Relaxed point defects in La2HfTe4Se (Pnma)

Each is one defect in a periodic cell, named by the atoms that it adds and removes. Nearby atoms may have rearranged, and its site needn't be the most stable one. Unless it was free, the lattice is the bulk crystal's, which may come from another functional.

La in place of one Te atom (Hf8La17Se8Te31, charge +4, atomic moments summing to 0.6 μB), loosely relaxed in r2SCAN+rVV10:
64
Lattice="0 9.0623 -8.2117 0 9.0623 8.2117 12.6126 0 0" pbc="T T T"
La 1.839 8.98 -7.709
La 5.381 10.113 -6.625
Te 11.796 9.343 -5.606
Se 2.622 6.882 -5.39
Te 2.507 11.209 -5.24
Te 6.108 7.353 -4.987
Hf 0.08 6.705 -4.734
La 8.805 9.074 -4.487
Te 6.355 11.245 -3.774
La 4.132 4.671 -3.686
La 4.107 13.641 -3.526
Hf 12.579 11.298 -3.441
La 3.931 9.054 -3.213
Te 10.292 6.705 -2.985
Se 10.015 11.324 -2.816
Te 1.038 4.793 -2.626
Te 0.966 13.884 -2.633
Te 0.806 8.69 -2.546
Te 7.137 5.129 -1.744
Te 7.213 13.787 -1.61
Te 7.198 8.732 -1.512
Se 3.669 11.391 -1.233
Se 3.826 2.03 -1.011
Hf 6.433 2.548 -0.953
Te 3.905 6.752 -1.04
Te 3.911 15.959 -0.916
Hf 6.235 11.257 -0.634
La 10.387 13.512 -0.551
Te 12.588 2.296 -0.468
La 10.312 4.517 -0.518
La 10.467 9.032 -0.506
Te 0.091 11.323 -0.438
Hf 6.53 15.576 0.445
Te 12.444 15.738 0.446
Te 12.543 6.711 0.457
La 2.201 4.489 0.555
Hf 6.381 6.883 0.638
La 2.152 9.029 0.65
La 2.198 13.572 0.576
Te 8.565 2.186 1.116
Te 8.68 11.284 1.084
Se 8.944 6.765 1.247
Se 9.003 15.741 1.242
Te 5.496 4.266 1.394
Te 5.377 9.393 1.491
Te 5.451 13.226 1.525
Te 11.721 4.132 2.631
Te 11.753 9.345 2.606
Te 11.716 13.201 2.636
Se 2.642 6.75 2.845
Te 2.399 11.325 3.075
La 8.53 4.554 3.524
Hf 0.058 6.734 3.462
La 8.582 9.068 3.506
La 8.535 13.602 3.49
Te 6.265 6.84 3.706
Te 6.361 11.311 4.428
La 4.088 9.053 4.71
Hf 12.543 11.299 4.767
Te 10.21 6.78 5.204
Se 9.926 11.301 5.367
Te 0.866 8.701 5.599
Te 7.017 8.793 6.989
La 10.351 9.006 7.64

Hf in place of one Se atom (Hf9La16Se7Te32, charge +2, atomic moments summing to 2.3 μB), loosely relaxed in r2SCAN+rVV10:
64
Lattice="0 9.0623 -8.2117 0 9.0623 8.2117 12.6126 0 0" pbc="T T T"
La 2.294 9.065 -7.761
Te 5.526 9.38 -6.668
Te 11.583 9.35 -5.554
Se 2.62 6.658 -5.498
Te 2.285 11.325 -5.223
Hf 0.072 6.792 -4.789
Te 6.323 6.593 -4.592
La 8.456 8.997 -4.606
La 4.02 8.638 -3.815
La 4.099 4.417 -3.61
Hf 12.298 11.329 -3.537
Te 5.409 11.33 -3.088
Te 10.328 6.814 -2.957
Se 9.774 11.327 -2.769
Te 0.955 4.861 -2.627
Te 0.968 8.788 -2.631
Te 0.966 13.871 -2.626
Hf 2.487 11.329 -2.298
Te 7.277 4.858 -1.459
Te 7.289 8.752 -1.469
Te 7.289 13.904 -1.472
Se 3.745 2.265 -1.256
Te 3.987 6.728 -1.148
Te 3.988 15.927 -1.147
Hf 6.329 2.267 -0.653
La 10.391 4.499 -0.457
La 10.365 9.025 -0.469
Te 0.094 11.328 -0.5
La 10.364 13.628 -0.469
Te 0.108 2.265 -0.404
Hf 6.362 11.328 -0.428
Te 12.544 6.735 0.432
Te 12.544 15.92 0.431
La 2.294 4.527 0.452
La 2.151 9.007 0.486
La 2.152 13.648 0.487
Hf 6.405 6.845 0.637
Hf 6.405 15.81 0.636
Te 8.651 2.265 1.217
Te 8.749 11.325 1.205
Se 8.967 6.819 1.319
Se 8.967 15.839 1.318
Te 5.235 9.426 1.379
Te 5.236 13.228 1.381
Te 5.525 4.215 1.546
Te 11.767 9.388 2.613
Te 11.776 13.264 2.608
Te 11.585 4.243 2.655
Se 2.619 6.935 2.713
Te 2.334 11.327 2.958
Hf 0.072 6.8 3.422
La 8.459 4.596 3.606
Te 6.324 6.999 3.62
La 8.697 9.091 3.694
La 8.699 13.565 3.69
La 4.019 4.957 4.398
Te 6.454 11.33 4.508
La 4.101 9.176 4.603
Hf 0.003 11.327 4.788
Te 10.33 6.779 5.256
Se 10.042 11.329 5.442
Te 0.954 8.731 5.583
Te 7.271 8.738 6.75
La 10.389 9.094 7.753

Hf in place of one Se atom (Hf9La16Se7Te32, charge +4), loosely relaxed in r2SCAN+rVV10:
64
Lattice="0 9.0623 -8.2117 0 9.0623 8.2117 12.6126 0 0" pbc="T T T"
La 2.295 9.055 -7.732
Te 5.478 9.377 -6.721
Te 11.646 9.34 -5.553
Se 2.654 6.815 -5.389
Te 2.486 11.328 -5.173
Hf 0.088 6.761 -4.748
Te 6.298 6.585 -4.639
La 8.462 9.016 -4.647
La 4.333 8.825 -3.652
La 4.333 13.831 -3.651
La 4.098 4.453 -3.581
Te 6.295 11.327 -3.572
Hf 12.114 11.327 -3.595
Te 10.324 6.848 -2.952
Te 0.93 4.86 -2.606
Te 1.089 8.744 -2.605
Se 9.776 11.328 -2.644
Te 1.087 13.91 -2.607
Hf 2.026 11.328 -2.46
Te 7.24 4.861 -1.484
Te 7.154 8.7 -1.534
Te 7.157 13.957 -1.533
Se 3.719 2.265 -1.27
Te 3.931 6.743 -1.138
Te 3.929 15.913 -1.138
Hf 6.304 2.265 -0.681
Hf 6.395 11.328 -0.588
La 10.377 4.501 -0.49
Te 0.103 2.265 -0.367
La 10.28 9.002 -0.431
Te 0.035 11.329 -0.423
La 10.28 13.656 -0.432
Te 12.514 6.747 0.439
Te 12.514 15.91 0.44
La 2.294 4.537 0.478
Hf 6.351 6.827 0.617
Hf 6.35 15.829 0.617
La 2.095 8.935 0.702
La 2.096 13.72 0.7
Te 8.669 2.266 1.167
Te 8.661 11.33 1.174
Se 8.931 6.828 1.289
Te 5.197 9.454 1.294
Te 5.197 13.202 1.294
Se 8.93 15.828 1.287
Te 5.478 4.218 1.489
Te 11.774 9.396 2.634
Te 11.774 13.259 2.631
Te 11.646 4.251 2.659
Se 2.654 6.776 2.821
Te 2.335 11.327 3.014
Hf 0.088 6.832 3.463
La 8.461 4.577 3.566
Te 6.298 7.009 3.573
La 8.677 9.081 3.707
La 8.677 13.575 3.707
Te 6.425 11.327 4.466
La 4.096 9.139 4.633
Hf 12.603 11.327 4.82
Te 10.324 6.745 5.259
Se 10.026 11.328 5.437
Te 0.925 8.731 5.611
Te 7.236 8.731 6.727
La 10.375 9.093 7.721

Hf in place of one Se atom (Hf9La16Se7Te32, charge +6), relaxed in r2SCAN+rVV10:
64
Lattice="0 9.0623 -8.2117 0 9.0623 8.2117 12.6126 0 0" pbc="T T T"
La 2.333 9.054 -7.779
Te 5.612 9.423 -6.631
Te 11.676 9.341 -5.646
Se 2.681 6.811 -5.422
Te 2.502 11.326 -5.268
Hf 0.099 6.742 -4.818
La 8.534 8.938 -4.799
Te 6.334 6.663 -4.604
La 4.219 8.769 -3.703
Hf 11.822 11.327 -3.664
La 4.216 13.885 -3.706
La 4.175 4.459 -3.544
Te 10.311 6.802 -3.04
Se 9.49 11.328 -2.852
Te 0.98 4.872 -2.65
Te 0.876 8.762 -2.698
Te 0.875 13.893 -2.7
Hf 1.888 11.328 -2.618
Te 7.168 8.894 -1.68
Te 7.172 13.761 -1.681
Te 7.235 4.89 -1.495
Te 4.11 11.328 -1.261
Se 3.778 2.266 -1.237
Te 3.954 6.822 -1.117
Te 3.955 15.832 -1.118
Hf 6.365 2.266 -0.656
La 10.438 4.491 -0.597
La 10.362 8.921 -0.531
Te 12.567 11.329 -0.514
La 10.362 13.735 -0.531
Te 0.156 2.265 -0.422
Hf 6.74 11.328 -0.231
La 2.332 4.538 0.433
Te 12.599 6.747 0.389
Te 12.6 15.908 0.387
Hf 6.385 6.835 0.606
La 2.184 9.009 0.631
La 2.184 13.646 0.631
Hf 6.385 15.821 0.606
Te 8.745 2.266 1.109
Se 8.965 6.855 1.2
Se 8.965 15.802 1.2
Te 9.05 11.327 1.257
Te 5.428 9.416 1.508
Te 5.429 13.24 1.511
Te 5.614 4.17 1.579
Te 11.675 4.249 2.565
Te 11.856 9.415 2.565
Te 11.853 13.241 2.564
Se 2.68 6.782 2.788
Te 2.433 11.328 2.974
La 8.535 4.657 3.413
Hf 0.099 6.851 3.393
Te 6.331 6.931 3.607
La 8.657 9.088 3.641
La 8.658 13.568 3.641
Te 6.491 11.327 4.543
La 4.174 9.135 4.667
Hf 0.05 11.328 4.761
Te 10.312 6.796 5.172
Se 10.078 11.328 5.372
Te 0.978 8.721 5.562
Te 7.235 8.703 6.72
La 10.438 9.103 7.615

Hf in place of one Se atom (Hf9La16Se7Te32, charge -2, atomic moments summing to 1.3 μB), loosely relaxed in r2SCAN+rVV10:
64
Lattice="0 9.0623 -8.2117 0 9.0623 8.2117 12.6126 0 0" pbc="T T T"
La 2.289 9.059 -7.695
Te 5.461 9.339 -6.767
Te 11.636 9.379 -5.522
Se 2.656 6.787 -5.409
Te 2.405 11.327 -5.115
Hf 0.105 6.827 -4.742
Te 6.318 6.624 -4.625
La 8.465 9.044 -4.578
Te 6.252 11.328 -3.755
La 4.231 8.88 -3.657
La 4.229 13.775 -3.655
La 4.088 4.48 -3.64
Hf 12.403 11.327 -3.416
Te 10.301 6.834 -2.924
Se 9.875 11.328 -2.698
Te 0.953 4.853 -2.602
Te 1.017 8.776 -2.596
Te 1.012 13.879 -2.593
Hf 2.564 11.328 -2.123
Te 7.267 4.865 -1.491
Te 7.097 8.85 -1.495
Te 7.099 13.803 -1.5
Se 3.715 2.264 -1.288
Te 3.959 6.7 -1.162
Te 3.959 15.958 -1.161
Hf 5.396 11.328 -0.927
Hf 6.289 2.265 -0.682
Te 0.094 2.265 -0.381
La 10.38 4.529 -0.447
La 10.286 9.117 -0.441
Te 0.104 11.327 -0.428
La 10.287 13.54 -0.442
La 2.287 4.534 0.517
Te 12.536 6.761 0.472
La 2.223 8.988 0.502
La 2.222 13.668 0.502
Te 12.536 15.898 0.473
Hf 6.371 6.876 0.602
Hf 6.373 15.779 0.598
Te 8.656 2.265 1.166
Se 8.946 6.814 1.279
Te 8.689 11.33 1.27
Se 8.947 15.842 1.279
Te 5.459 4.253 1.448
Te 5.264 9.452 1.369
Te 5.265 13.206 1.365
Te 11.64 4.213 2.687
Te 11.771 9.359 2.657
Te 11.771 13.297 2.657
Se 2.655 6.805 2.801
Te 2.33 11.329 2.992
Hf 0.104 6.766 3.47
La 8.469 4.547 3.632
Te 6.321 6.968 3.591
La 8.677 9.102 3.643
La 8.677 13.555 3.645
Te 6.412 11.328 4.508
La 4.086 9.113 4.572
Hf 12.588 11.327 4.812
Te 10.297 6.761 5.286
Se 10.027 11.33 5.466
Te 0.949 8.738 5.611
Te 7.265 8.727 6.715
La 10.378 9.065 7.763

Hf in place of one Se atom (Hf9La16Se7Te32, charge +3, atomic moments summing to 0.7 μB), loosely relaxed in r2SCAN+rVV10:
64
Lattice="0 9.0623 -8.2117 0 9.0623 8.2117 12.6126 0 0" pbc="T T T"
La 2.282 9.047 -7.726
Te 5.46 9.371 -6.723
Te 11.671 9.367 -5.546
Se 2.649 6.803 -5.4
Te 2.465 11.331 -5.156
Hf 0.081 6.762 -4.771
Te 6.31 6.619 -4.616
La 8.484 9.037 -4.629
La 4.095 4.46 -3.592
La 4.316 8.826 -3.642
Te 6.275 11.332 -3.593
La 4.319 13.837 -3.629
Hf 12.178 11.35 -3.52
Te 10.311 6.84 -2.958
Se 9.774 11.328 -2.67
Te 0.927 4.866 -2.614
Te 1.049 8.763 -2.611
Te 1.05 13.889 -2.611
Hf 2.174 11.306 -2.402
Te 7.243 4.858 -1.48
Te 7.141 8.718 -1.523
Te 7.149 13.947 -1.52
Se 3.713 2.265 -1.27
Te 3.934 6.745 -1.134
Te 3.941 15.914 -1.132
Hf 6.296 2.265 -0.669
Hf 6.259 11.332 -0.628
La 10.387 4.511 -0.489
Te 0.105 2.266 -0.383
La 10.288 9.019 -0.448
Te 0.057 11.324 -0.406
La 10.296 13.637 -0.449
Te 12.523 6.761 0.438
Te 12.524 15.897 0.444
La 2.28 4.543 0.484
Hf 6.356 6.825 0.624
La 2.142 13.67 0.616
Hf 6.358 15.83 0.631
La 2.131 8.964 0.66
Te 8.619 11.328 1.127
Te 8.674 2.268 1.16
Se 8.936 6.828 1.29
Te 5.218 9.431 1.339
Te 5.233 13.224 1.349
Se 8.939 15.829 1.29
Te 5.455 4.223 1.488
Te 11.661 4.239 2.643
Te 11.747 9.399 2.631
Te 11.754 13.251 2.624
Se 2.648 6.78 2.822
Te 2.329 11.327 3.002
Hf 0.079 6.824 3.448
La 8.487 4.558 3.585
Te 6.304 6.975 3.588
La 8.655 9.086 3.682
La 8.656 13.568 3.678
Te 6.421 11.326 4.495
La 4.092 9.133 4.623
Hf 12.593 11.327 4.813
Te 10.311 6.754 5.257
Se 10.018 11.327 5.436
Te 0.93 8.728 5.603
Te 7.246 8.734 6.734
La 10.388 9.086 7.73

Hf in place of one Se atom (Hf9La16Se7Te32, charge +1, atomic moments summing to 1.8 μB), loosely relaxed in r2SCAN+rVV10:
64
Lattice="0 9.0623 -8.2117 0 9.0623 8.2117 12.6126 0 0" pbc="T T T"
La 2.264 9.066 -7.698
Te 5.463 9.363 -6.733
Te 11.652 9.378 -5.534
Se 2.64 6.77 -5.416
Te 2.431 11.327 -5.102
Hf 0.078 6.805 -4.757
Te 6.315 6.631 -4.609
La 8.46 9.053 -4.598
La 4.199 8.797 -3.678
La 4.198 13.859 -3.677
La 4.089 4.46 -3.606
Te 6.156 11.329 -3.623
Hf 12.416 11.327 -3.465
Te 10.293 6.837 -2.957
Se 9.894 11.328 -2.731
Te 0.93 4.86 -2.616
Te 1.02 8.768 -2.592
Te 1.018 13.888 -2.59
Hf 2.565 11.328 -2.153
Te 7.25 4.861 -1.486
Te 7.14 8.754 -1.513
Te 7.144 13.9 -1.511
Se 3.712 2.265 -1.273
Te 3.948 6.706 -1.138
Te 3.953 15.951 -1.134
Hf 6.294 2.267 -0.673
Hf 5.97 11.327 -0.729
La 10.379 4.515 -0.468
La 10.311 9.064 -0.471
La 10.312 13.59 -0.47
Te 0.09 2.266 -0.401
Te 0.144 11.327 -0.426
La 2.264 4.527 0.512
Te 12.519 6.752 0.458
Te 12.514 15.905 0.457
Hf 6.367 6.843 0.626
La 2.178 8.949 0.557
La 2.178 13.707 0.556
Hf 6.369 15.814 0.627
Te 8.544 11.327 1.099
Te 8.658 2.266 1.171
Se 8.945 6.825 1.284
Se 8.948 15.832 1.284
Te 5.241 9.42 1.385
Te 5.245 13.234 1.386
Te 5.463 4.234 1.477
Te 11.735 9.385 2.629
Te 11.737 13.271 2.629
Te 11.66 4.215 2.677
Se 2.639 6.821 2.794
Te 2.339 11.327 2.985
Hf 0.078 6.79 3.457
La 8.465 4.539 3.613
Te 6.317 6.961 3.603
La 8.649 9.096 3.651
La 8.648 13.56 3.65
Te 6.414 11.327 4.504
La 4.089 9.132 4.607
Hf 12.593 11.327 4.791
Te 10.293 6.755 5.257
Se 10.019 11.329 5.43
Te 0.93 8.733 5.6
Te 7.249 8.734 6.726
La 10.377 9.08 7.743

Hf in place of one Se atom (Hf9La16Se7Te32, charge +5, atomic moments summing to 0.8 μB), loosely relaxed in r2SCAN+rVV10:
64
Lattice="0 9.0623 -8.2117 0 9.0623 8.2117 12.6126 0 0" pbc="T T T"
La 2.307 9.057 -7.763
Te 5.609 9.423 -6.628
Te 11.65 9.298 -5.714
Se 2.682 6.803 -5.428
Te 2.466 11.328 -5.257
Hf 0.104 6.747 -4.814
La 8.545 8.955 -4.774
Te 6.329 6.683 -4.599
Hf 11.888 11.328 -3.803
La 4.193 8.799 -3.699
La 4.191 13.856 -3.7
La 4.177 4.458 -3.545
Te 10.308 6.803 -3.045
Se 9.578 11.327 -2.794
Te 0.992 4.867 -2.651
Te 0.905 8.722 -2.68
Te 0.906 13.934 -2.686
Hf 1.814 11.328 -2.567
Te 7.173 8.899 -1.673
Te 7.182 13.754 -1.669
Te 7.234 4.888 -1.488
Te 4.138 11.326 -1.333
Se 3.773 2.263 -1.226
Te 3.968 6.804 -1.108
Te 3.97 15.852 -1.109
Hf 6.361 2.264 -0.65
La 10.427 4.509 -0.603
La 10.378 8.967 -0.558
La 10.38 13.687 -0.556
Te 0.139 2.267 -0.444
Te 12.592 11.327 -0.441
Hf 6.741 11.327 -0.218
La 2.307 4.536 0.447
Te 12.594 6.773 0.385
Te 12.596 15.882 0.388
Hf 6.389 6.826 0.619
La 2.198 9.004 0.611
La 2.2 13.651 0.614
Hf 6.391 15.828 0.618
Te 8.748 2.268 1.113
Se 8.965 6.875 1.196
Se 8.966 15.779 1.198
Te 9.058 11.327 1.284
Te 5.426 9.404 1.508
Te 5.424 13.252 1.507
Te 5.61 4.168 1.585
Te 11.646 4.299 2.499
Te 11.832 9.405 2.583
Te 11.83 13.256 2.587
Se 2.684 6.79 2.782
Te 2.424 11.327 2.973
La 8.544 4.639 3.441
Hf 0.105 6.85 3.394
Te 6.329 6.91 3.615
La 8.643 9.078 3.63
La 8.643 13.578 3.633
Te 6.491 11.326 4.558
La 4.176 9.13 4.663
Hf 0.038 11.329 4.765
Te 10.311 6.792 5.166
Se 10.066 11.328 5.37
Te 0.989 8.727 5.56
Te 7.234 8.704 6.72
La 10.43 9.087 7.607

Hf in place of one Se atom (Hf9La16Se7Te32, charge -1, atomic moments summing to 1.8 μB), loosely relaxed in r2SCAN+rVV10:
64
Lattice="0 9.0623 -8.2117 0 9.0623 8.2117 12.6126 0 0" pbc="T T T"
La 2.289 9.056 -7.694
Te 5.465 9.337 -6.766
Te 11.636 9.378 -5.523
Se 2.655 6.779 -5.411
Te 2.414 11.326 -5.11
Hf 0.103 6.822 -4.743
Te 6.32 6.621 -4.627
La 8.458 9.049 -4.582
La 4.235 8.878 -3.66
Te 6.251 11.326 -3.743
La 4.236 13.776 -3.66
La 4.084 4.476 -3.637
Hf 12.407 11.329 -3.445
Te 10.3 6.846 -2.934
Se 9.884 11.329 -2.704
Te 0.942 4.86 -2.598
Te 1.022 8.768 -2.594
Te 1.021 13.891 -2.592
Hf 2.534 11.329 -2.107
Te 7.276 4.865 -1.488
Te 7.099 8.849 -1.5
Te 7.099 13.802 -1.504
Se 3.716 2.265 -1.284
Te 3.953 6.698 -1.161
Te 3.953 15.957 -1.159
Hf 5.417 11.326 -0.921
Hf 6.293 2.265 -0.684
La 10.396 4.526 -0.452
Te 0.108 2.265 -0.383
La 10.285 9.098 -0.435
Te 0.093 11.328 -0.413
La 10.286 13.559 -0.436
La 2.284 4.538 0.518
Te 12.534 6.766 0.472
La 2.224 8.99 0.514
La 2.221 13.667 0.514
Te 12.535 15.893 0.471
Hf 6.365 6.877 0.599
Hf 6.367 15.777 0.596
Te 8.664 2.264 1.157
Te 8.674 11.329 1.247
Se 8.944 6.823 1.272
Se 8.945 15.833 1.271
Te 5.46 4.255 1.445
Te 5.266 9.454 1.37
Te 5.264 13.203 1.365
Te 11.639 4.216 2.686
Te 11.767 9.364 2.659
Te 11.767 13.291 2.657
Se 2.655 6.812 2.8
Te 2.332 11.33 2.996
Hf 0.103 6.772 3.469
La 8.459 4.543 3.628
Te 6.32 6.97 3.587
La 8.673 9.102 3.659
La 8.674 13.554 3.661
Te 6.414 11.328 4.503
La 4.081 9.116 4.577
Hf 12.594 11.327 4.81
Te 10.297 6.75 5.277
Se 10.028 11.329 5.467
Te 0.936 8.73 5.617
Te 7.278 8.728 6.722
La 10.397 9.068 7.76

Hf in place of one Se atom (Hf9La16Se7Te32, charge -3, atomic moments summing to 0.8 μB), loosely relaxed in r2SCAN+rVV10:
64
Lattice="0 9.0623 -8.2117 0 9.0623 8.2117 12.6126 0 0" pbc="T T T"
La 2.299 9.045 -7.708
Te 5.454 9.333 -6.778
Te 11.626 9.376 -5.523
Se 2.66 6.785 -5.411
Te 2.398 11.325 -5.132
Hf 0.113 6.827 -4.749
Te 6.311 6.631 -4.618
La 8.468 9.046 -4.578
Te 6.272 11.327 -3.771
La 4.24 8.912 -3.663
La 4.238 13.742 -3.664
La 4.079 4.479 -3.646
Hf 12.396 11.328 -3.42
Te 10.303 6.84 -2.918
Se 9.872 11.328 -2.7
Te 0.954 4.858 -2.598
Te 1.016 8.772 -2.608
Te 1.014 13.884 -2.606
Hf 2.54 11.328 -2.114
Te 7.278 4.867 -1.486
Te 7.098 8.872 -1.488
Te 7.098 13.781 -1.491
Se 3.714 2.266 -1.291
Te 3.96 6.714 -1.17
Te 3.96 15.938 -1.169
Hf 5.296 11.327 -0.938
Hf 6.285 2.265 -0.682
Te 0.1 2.265 -0.374
La 10.382 4.537 -0.444
La 10.282 9.117 -0.433
Te 0.08 11.327 -0.426
La 10.284 13.539 -0.434
La 2.297 4.548 0.506
Te 12.548 6.774 0.472
La 2.263 9.032 0.496
La 2.26 13.623 0.496
Te 12.549 15.885 0.471
Hf 6.368 6.891 0.602
Hf 6.369 15.764 0.6
Te 8.658 2.266 1.164
Se 8.941 6.81 1.288
Te 8.703 11.33 1.289
Se 8.941 15.845 1.287
Te 5.452 4.259 1.434
Te 5.295 9.474 1.372
Te 5.293 13.182 1.368
Te 11.627 4.22 2.688
Te 11.769 9.363 2.669
Te 11.77 13.296 2.668
Se 2.659 6.808 2.801
Te 2.322 11.329 3.001
Hf 0.112 6.768 3.463
La 8.468 4.546 3.633
Te 6.312 6.962 3.595
La 8.673 9.098 3.644
La 8.673 13.558 3.646
Te 6.406 11.328 4.514
La 4.078 9.115 4.571
Hf 12.586 11.328 4.823
Te 10.302 6.754 5.292
Se 10.026 11.33 5.476
Te 0.949 8.734 5.614
Te 7.274 8.724 6.721
La 10.38 9.057 7.767

Hf in place of one Te atom (Hf9La16Se8Te31, charge +2), loosely relaxed in r2SCAN+rVV10:
64
Lattice="0 9.0623 -8.2117 0 9.0623 8.2117 12.6126 0 0" pbc="T T T"
La 2.103 8.915 -7.635
Hf 5.528 10.166 -6.684
Te 11.824 9.321 -5.611
Se 2.63 6.79 -5.405
Te 2.566 11.246 -5.314
Te 6.127 7.518 -5.03
Hf 0.083 6.677 -4.74
La 8.804 9.084 -4.518
Te 6.348 11.241 -3.957
La 4.147 4.728 -3.717
La 4.128 13.603 -3.564
La 3.933 9.113 -3.416
Hf 12.544 11.276 -3.444
Te 10.308 6.698 -2.969
Se 10.004 11.325 -2.787
Te 0.952 13.84 -2.663
Te 1.068 4.763 -2.627
Te 0.83 8.688 -2.57
Te 7.135 5.169 -1.749
Te 7.136 13.814 -1.578
Te 7.207 8.795 -1.507
Se 3.675 11.341 -1.259
Te 3.92 6.798 -1.077
Te 3.877 15.797 -1.118
Hf 6.445 2.589 -0.872
Se 3.925 1.866 -0.761
Hf 6.216 11.3 -0.593
La 10.309 4.471 -0.508
La 10.432 9.023 -0.499
La 10.356 13.528 -0.521
Te 0.023 2.256 -0.443
Te 0.067 11.308 -0.431
La 2.225 4.483 0.523
Te 12.534 6.706 0.455
La 2.212 13.555 0.527
Te 12.481 15.725 0.459
Hf 6.297 15.787 0.491
Hf 6.384 6.89 0.619
La 2.176 9.029 0.597
Te 8.663 11.293 1.119
Te 8.531 2.152 1.177
Se 8.915 15.698 1.195
Se 8.943 6.756 1.264
Te 5.458 4.224 1.382
Te 5.372 9.399 1.505
Te 5.418 13.288 1.528
Te 11.697 4.127 2.632
Te 11.726 9.334 2.627
Te 11.653 13.187 2.682
Se 2.643 6.748 2.828
Te 2.392 11.322 3.083
Hf 0.068 6.729 3.46
La 8.571 9.094 3.547
La 8.496 13.677 3.473
La 8.524 4.564 3.568
Te 6.267 6.851 3.695
Te 6.339 11.34 4.491
La 4.092 9.054 4.724
Hf 12.535 11.278 4.792
Te 10.208 6.791 5.227
Se 9.92 11.273 5.425
Te 0.893 8.694 5.612
Te 6.983 8.889 7.109
La 10.383 8.985 7.701

Hf in place of one Te atom (Hf9La16Se8Te31, charge +4), loosely relaxed in r2SCAN+rVV10:
64
Lattice="0 9.0623 -8.2117 0 9.0623 8.2117 12.6126 0 0" pbc="T T T"
La 1.987 8.895 -7.664
Hf 5.558 10.423 -6.655
Te 11.782 9.331 -5.594
Se 2.565 6.719 -5.387
Te 5.832 7.828 -5.391
Te 2.665 11.159 -5.349
Hf 0.039 6.681 -4.73
La 8.739 9.087 -4.528
Te 6.377 11.335 -3.959
La 4.07 4.662 -3.668
La 4.108 13.641 -3.533
Hf 12.533 11.265 -3.435
La 3.987 9.18 -3.245
Te 10.252 6.713 -2.986
Se 10.004 11.303 -2.804
Te 0.968 4.756 -2.584
Te 0.846 8.686 -2.58
Te 0.955 13.83 -2.646
Te 7.068 5.199 -1.836
Te 7.127 8.822 -1.559
Te 7.228 13.75 -1.597
Se 3.693 11.423 -1.205
Te 3.889 6.788 -1.074
Te 3.913 15.816 -1.033
Hf 6.456 2.616 -0.924
Se 3.942 1.799 -0.729
La 10.37 4.488 -0.544
La 10.443 9.01 -0.514
Hf 6.219 11.311 -0.507
La 10.389 13.504 -0.523
Te 0.017 2.215 -0.436
Te 0.076 11.294 -0.428
Hf 6.536 15.659 0.393
Te 12.533 6.718 0.469
Te 12.452 15.725 0.453
La 2.179 4.485 0.558
Hf 6.379 6.915 0.587
La 2.155 9.021 0.639
La 2.2 13.552 0.584
Te 8.523 2.19 1.146
Te 8.696 11.256 1.11
Se 8.935 6.756 1.208
Te 5.418 4.305 1.316
Se 8.972 15.714 1.318
Te 5.363 9.385 1.528
Te 5.494 13.328 1.618
Te 11.761 4.105 2.614
Te 11.736 9.323 2.631
Te 11.705 13.161 2.653
Se 2.648 6.738 2.838
Te 2.402 11.298 3.11
La 8.589 4.579 3.538
Hf 0.074 6.72 3.475
La 8.568 9.052 3.526
La 8.58 13.498 3.53
Te 6.285 6.819 3.696
Te 6.317 11.299 4.463
La 4.1 9.01 4.745
Hf 12.545 11.248 4.789
Te 10.221 6.787 5.231
Se 9.918 11.27 5.418
Te 0.895 8.665 5.619
Te 7.013 8.881 7.09
La 10.362 8.981 7.698

Hf in place of one Te atom (Hf9La16Se8Te31, charge +6), loosely relaxed in r2SCAN+rVV10:
64
Lattice="0 9.0623 -8.2117 0 9.0623 8.2117 12.6126 0 0" pbc="T T T"
La 2.035 8.816 -7.605
Hf 5.08 10.959 -6.318
Te 5.674 8.276 -5.822
Te 11.783 9.325 -5.571
Se 2.614 6.708 -5.293
Te 2.521 11.228 -5.239
Hf 0.045 6.684 -4.677
La 8.685 9.038 -4.608
Te 6.314 11.38 -3.818
La 4.054 4.572 -3.609
Hf 12.456 11.265 -3.396
La 4.032 13.69 -3.4
La 3.957 9.051 -3.184
Te 10.211 6.72 -2.978
Se 9.939 11.276 -2.817
Te 0.84 8.694 -2.554
Te 0.9 13.825 -2.598
Te 0.935 4.763 -2.543
Te 7.061 5.091 -1.832
Te 7.103 8.791 -1.641
Te 7.298 13.776 -1.627
Se 3.684 11.39 -1.194
Hf 6.562 2.401 -1.021
Te 3.884 6.741 -1.046
Te 3.935 15.836 -1.023
Se 4.063 1.75 -0.679
La 10.436 4.463 -0.568
La 10.421 9.008 -0.509
Hf 6.237 11.326 -0.547
La 10.417 13.492 -0.505
Te 0.121 2.181 -0.413
Te 0.068 11.279 -0.402
Hf 6.587 15.648 0.298
Te 12.518 6.747 0.489
Hf 6.43 6.994 0.524
Te 12.463 15.717 0.505
La 2.118 4.544 0.59
La 2.202 13.53 0.626
La 2.144 9.021 0.664
Te 8.537 2.157 1.074
Te 8.683 11.24 1.096
Te 5.595 4.404 1.242
Se 8.952 6.756 1.19
Se 8.924 15.76 1.407
Te 5.385 9.415 1.504
Te 5.523 13.417 1.628
Te 11.775 4.103 2.615
Te 11.741 9.326 2.662
Te 11.745 13.16 2.671
Se 2.656 6.703 2.858
Te 2.419 11.276 3.137
La 8.615 4.547 3.496
Hf 0.067 6.731 3.5
La 8.62 13.456 3.526
Te 6.236 6.72 3.605
La 8.561 8.987 3.557
Te 6.317 11.285 4.394
La 4.104 8.942 4.686
Hf 12.572 11.237 4.809
Te 10.257 6.727 5.214
Se 9.96 11.275 5.433
Te 0.915 8.648 5.65
Te 7.228 8.72 6.69
La 10.432 8.981 7.648
